Relaxed structures: I-42d CdSnP2(110) on Pm-3m UO3(110)

1 cell of CdSnP2(110) on 2 of UO3(110), with [1-1-1] along [1-11]; the film is strained by +1.0% and −1.2% in the plane and −0.1% along its normal. The learned potential PET-MAD placed the film on the substrate, for up to three pairs of terminations. DFT then relaxed up to 6 Å on each side of the interface, with the rest of the substrate held and the rest of the film rigid, and the same atoms of each slab alone.

The interface (11 Cd, 42 O, 22 P, 11 Sn and 14 U atoms), relaxed in r2SCAN+rVV10:
100
Lattice="4.1305 5.8415 0 -4.1305 5.8415 0 0 0 56" pbc="T T F"
O 0.008 1.126 6.803
O 0.008 6.967 6.803
O -2.067 5.704 8.186
O 2.064 5.704 8.186
U -0.002 0.079 8.26
U -0.002 5.921 8.26
O 0.008 1.823 9.685
O 0.008 7.664 9.685
O 0 4.758 9.754
O 0 10.599 9.754
U 0.01 2.991 11.22
O -2.055 3.081 11.216
O 2.076 3.081 11.216
U 0.01 8.833 11.22
O 0 1.46 12.659
O 0 4.381 12.659
O 0 7.302 12.659
O 0 10.223 12.659
U 0 0 14.12
O -2.065 5.841 14.12
U 0 5.841 14.12
O 2.065 5.841 14.12
O 0 1.46 15.58
O 0 4.381 15.58
O 0 7.302 15.58
O 0 10.223 15.58
O -2.065 2.921 17.04
U 0 2.921 17.04
O 2.065 2.921 17.04
U 0 8.762 17.04
O 0 1.46 18.501
O 0 4.381 18.501
O 0 7.302 18.501
O 0 10.223 18.501
U 0 0 19.961
O -2.065 5.841 19.961
U 0 5.841 19.961
O 2.065 5.841 19.961
O 0 1.46 21.421
O 0 4.381 21.421
O 0 7.302 21.421
O 0 10.223 21.421
O 2.059 8.716 22.748
U -0.014 2.951 22.885
U 0.013 8.792 22.873
O 2.072 3.078 22.997
O -0.026 1.565 24.289
O 0.025 7.398 24.259
O -0.373 4.474 24.42
O 0.403 10.296 24.477
O 2.072 5.406 25.514
U 0.037 5.846 25.772
U -0.002 11.66 25.792
O -2.035 6.209 26.183
O 0.699 7.152 27.03
O -0.588 1.16 27.14
P -0.111 4.035 27.913
P -0.007 9.853 28.059
Sn 2.064 8.329 28.194
Cd -2.177 8.48 28.241
Cd -0.046 5.342 30.091
Sn -0.074 11.282 30.132
P -2.118 6.845 30.186
P 2.002 6.864 30.211
Sn -2.106 8.329 32.231
P -0.075 9.813 32.187
P -0.015 3.958 32.267
Cd 2.016 8.352 32.281
Sn -0.042 5.402 34.324
P -2.076 6.877 34.291
Cd -0.035 11.24 34.316
P 1.998 6.864 34.354
P -0.067 3.944 36.375
Cd -2.101 8.321 36.413
Sn 2.025 8.322 36.405
P -0.01 9.798 36.439
Cd -0.035 5.399 38.489
P -2.132 6.864 38.528
P 2.054 6.878 38.464
Sn -0.042 11.244 38.497
P -0.067 9.785 40.549
P -0.01 3.956 40.612
Sn -2.106 8.322 40.579
Cd 2.029 8.321 40.586
P -2.076 6.877 42.638
Sn -0.042 5.402 42.671
P 1.998 6.864 42.702
Cd -0.035 11.24 42.663
Sn 2.021 8.333 44.734
Cd -2.095 8.351 44.718
P -0.07 3.975 44.762
P -0.003 9.828 44.786
P 2.042 6.868 46.78
P -2.065 6.877 46.857
Sn -0.01 11.296 46.859
Cd -0.013 5.341 46.988
Cd -2.014 2.884 48.498
Sn 1.937 2.913 48.485
P -0.081 9.976 49.008
P 0.026 4.118 49.291

The strained slab of I-42d CdSnP2(110) alone (11 Cd, 22 P and 11 Sn atoms), relaxed in r2SCAN+rVV10:
44
Lattice="4.1305 5.8415 0 -4.1305 5.8415 0 0 0 35.84" pbc="T T F"
P -0.082 4.103 7.104
P 0.019 9.962 7.404
Sn -1.994 2.91 7.947
Cd 1.952 2.878 7.916
Cd -0.073 5.306 9.423
P 1.989 6.846 9.546
Sn -0.056 11.272 9.547
P -2.115 6.857 9.629
P -0.075 9.809 11.62
P -0.015 3.952 11.659
Sn -2.1 8.321 11.678
Cd 2.006 8.32 11.69
Sn -0.058 5.384 13.748
P -2.093 6.859 13.715
Cd -0.052 11.222 13.74
P 1.982 6.846 13.779
P -0.083 3.926 15.8
Cd -2.117 8.303 15.837
Sn 2.009 8.304 15.829
P -0.027 9.78 15.863
Cd -0.052 5.38 17.914
P 2.038 6.859 17.889
Sn -0.058 11.226 17.922
P -2.148 6.846 17.953
P -0.027 3.938 20.037
Sn -2.122 8.304 20.003
Cd 2.013 8.303 20.011
P -0.083 9.767 19.974
Sn -0.058 5.384 22.096
P 1.982 6.846 22.126
P -2.093 6.859 22.063
Cd -0.052 11.222 22.088
Cd -2.111 8.332 24.143
P -0.086 3.957 24.187
Sn 2.004 8.315 24.158
P -0.019 9.81 24.211
P 2.026 6.85 26.205
P -2.082 6.859 26.282
Sn -0.027 11.278 26.283
Cd -0.029 5.323 26.413
Sn 1.921 2.895 27.909
Cd 2.1 8.707 27.922
P -0.097 9.958 28.432
P 0.009 4.1 28.716
